Relaxed point defects in BiNa3O4 (P2/c)

Each is one defect in a periodic cell, named by the atoms that it adds and removes. Nearby atoms may have rearranged, and its site needn't be the most stable one. Unless it was free, the lattice is the bulk crystal's, which may come from another functional.

One O vacancy (Bi12Na36O47), relaxed in r2SCAN+rVV10:
95
Lattice="-9.704 0 -5.2915 7.7039 6.6432 -5.302 15.4078 0 -10.6041" pbc="T T T"
O 11.022 4.305 -18.393
O 13.736 5.848 -18.413
Na 9.068 4.012 -17.259
Bi 12.001 5.7 -17.238
Bi 17.788 5.73 -17.223
O 7.034 0.678 -16.016
O 7.1 4.313 -16.023
O 12.893 4.311 -16.002
O 10.29 5.963 -15.871
O 16.104 5.954 -15.865
O 10.108 2.292 -15.771
Na 8.216 2.676 -14.667
Na 5.104 4.204 -14.676
Bi 5.271 1.03 -14.574
Na 13.93 2.638 -14.588
Na 11.037 4.103 -14.583
Na 16.841 4.107 -14.585
Na 8.13 5.791 -14.577
Na 13.906 5.776 -14.559
Na 19.782 5.803 -14.581
O 11.97 2.289 -13.422
O 9.309 0.683 -13.252
O 5.976 5.936 -13.27
O 11.782 5.955 -13.251
O 3.513 0.649 -13.181
O 17.58 5.963 -13.245
O 3.355 4.299 -13.1
O 9.106 4.314 -13.096
O 14.942 4.346 -13.101
Na 15.87 2.53 -11.966
Na 12.965 3.981 -11.96
Na 1.392 0.844 -11.926
Na 13.004 0.874 -11.924
Na 10.082 2.522 -11.935
Na 1.369 4.006 -11.924
Bi 4.29 5.713 -11.931
Bi 10.085 5.725 -11.936
Bi 15.883 5.73 -11.931
Na 7.168 0.737 -11.835
Na 4.105 2.507 -11.849
Na 7.303 4.199 -11.707
O -0.567 4.326 -10.752
O 5.242 4.281 -10.795
O 11.014 4.324 -10.771
O -0.782 0.665 -10.607
O 5.034 0.707 -10.597
O 10.822 0.681 -10.611
O 2.595 5.94 -10.602
O 8.378 5.959 -10.609
O 14.169 6.001 -10.619
O 8.162 2.299 -10.462
O 13.937 2.394 -10.501
O 2.342 2.306 -10.408
Bi -2.482 0.923 -9.278
Bi 3.327 0.9 -9.276
Bi 9.128 0.912 -9.272
Na 6.215 2.6 -9.265
Na 12.011 2.62 -9.321
Na 0.412 2.668 -9.265
Na -2.46 4.143 -9.256
Na 3.312 4.101 -9.259
Na 9.136 4.11 -9.257
Na 0.384 5.778 -9.25
Na 12.007 5.774 -9.278
Na 6.206 5.781 -9.239
O -1.529 2.293 -8.103
O 4.261 2.303 -8.102
O 10.075 2.308 -8.117
O 4.07 5.967 -7.96
O 9.893 5.956 -8.006
O -4.169 0.65 -7.944
O 1.628 0.659 -7.936
O 7.432 0.686 -7.949
O 1.432 4.339 -7.778
O 7.233 4.364 -7.763
Na -6.319 0.851 -6.646
Na -0.521 0.867 -6.628
Na 5.259 0.869 -6.617
Na -3.424 2.527 -6.621
Na 2.374 2.533 -6.622
Na 8.181 2.547 -6.621
Na -0.555 4.023 -6.619
Na 5.287 3.984 -6.621
Bi 8.219 5.76 -6.615
O 3.347 4.348 -5.459
O -2.669 0.642 -5.31
O 3.122 0.668 -5.319
O 0.481 2.308 -5.153
O 6.553 6.073 -5.233
O 6.281 2.324 -5.144
Bi -4.38 0.899 -3.983
Bi 1.428 0.915 -3.983
Na 4.336 2.672 -3.969
O 2.383 2.316 -2.831
O -0.27 0.682 -2.672
